Computed properties of FrK2H3 (P-3m1)

The starting structure is a guess, made by putting other elements into another crystal's structure, with its cell estimated from like compounds, by learned potentials and a fit to DFT's volumes.

How was it computed?
VASP relaxed the cell in HSE06, with PBE PAW potentials (H, K_sv, Fr_sv), a 520 eV cutoff, Gaussian smearing of 0.02 eV, 25% exact exchange screened at 0.2 1/Å, Pulay mixing, and energies, forces and stresses corrected to twice the k-points along each axis by r2SCAN's change. A copy was also relaxed with r2SCAN (VASP).

Computing times, on virtual CPUs of a shared Intel Xeon server
Method | k-points | One run
HSE06 (VASP) | 4×4×2 | 5.2 min on 1 CPU
r2SCAN (VASP) | 7×7×3 | 1.8 min on 1 CPU
mTASK (VASP) | 7×7×3 | 11 min on 1 CPU
One run is the wall time to compute the 6-atom cell from scratch, at fixed geometry with those k-points, plus any analysis of its bands, orbitals and charges, which differs between methods. Semilocal runs correct the energies, forces and stresses of HSE06 (VASP) for a coarse k-mesh, and a single run's time leaves them out.

The HSE06 k-mesh is coarse, which can put its gap about 0.05 eV off.

Where are the atoms?
The crystal is trigonal (P-3m1). Its primitive cell in JSON:
{"lattice_angstrom": [[4.2031, 0.0, 0.0], [-2.1015, 3.64, 0.0], [0.0, 0.0, 10.4019]], "species": ["H", "H", "H", "K", "K", "Fr"], "fractional": [[0.0, 0.0, 0.5], [0.3333, 0.6667, 0.8056], [0.6667, 0.3333, 0.1944], [0.3333, 0.6667, 0.3464], [0.6667, 0.3333, 0.6536], [0.0, 0.0, 0.0]]}

What does the calculation predict?
Property | Method and value
Band gap (eV) | HSE06 gives 3.35, r2SCAN gives 2.77
Formation energy (eV/atom) | HSE06 gives −0.160, r2SCAN gives −0.239
Volume per atom (Å³) | HSE06 gives 26.52, r2SCAN gives 26.23

In HSE06 the gap is direct; the valence edge is mainly H s and Fr p; the conduction edge is mainly Fr d and Fr s. mTASK in the program VASP disagrees on the band gap, giving 6.20 eV.

What is known of its stability?
At 0 K, PBEsol in the program VASP finds no imaginary vibration at the zone centre.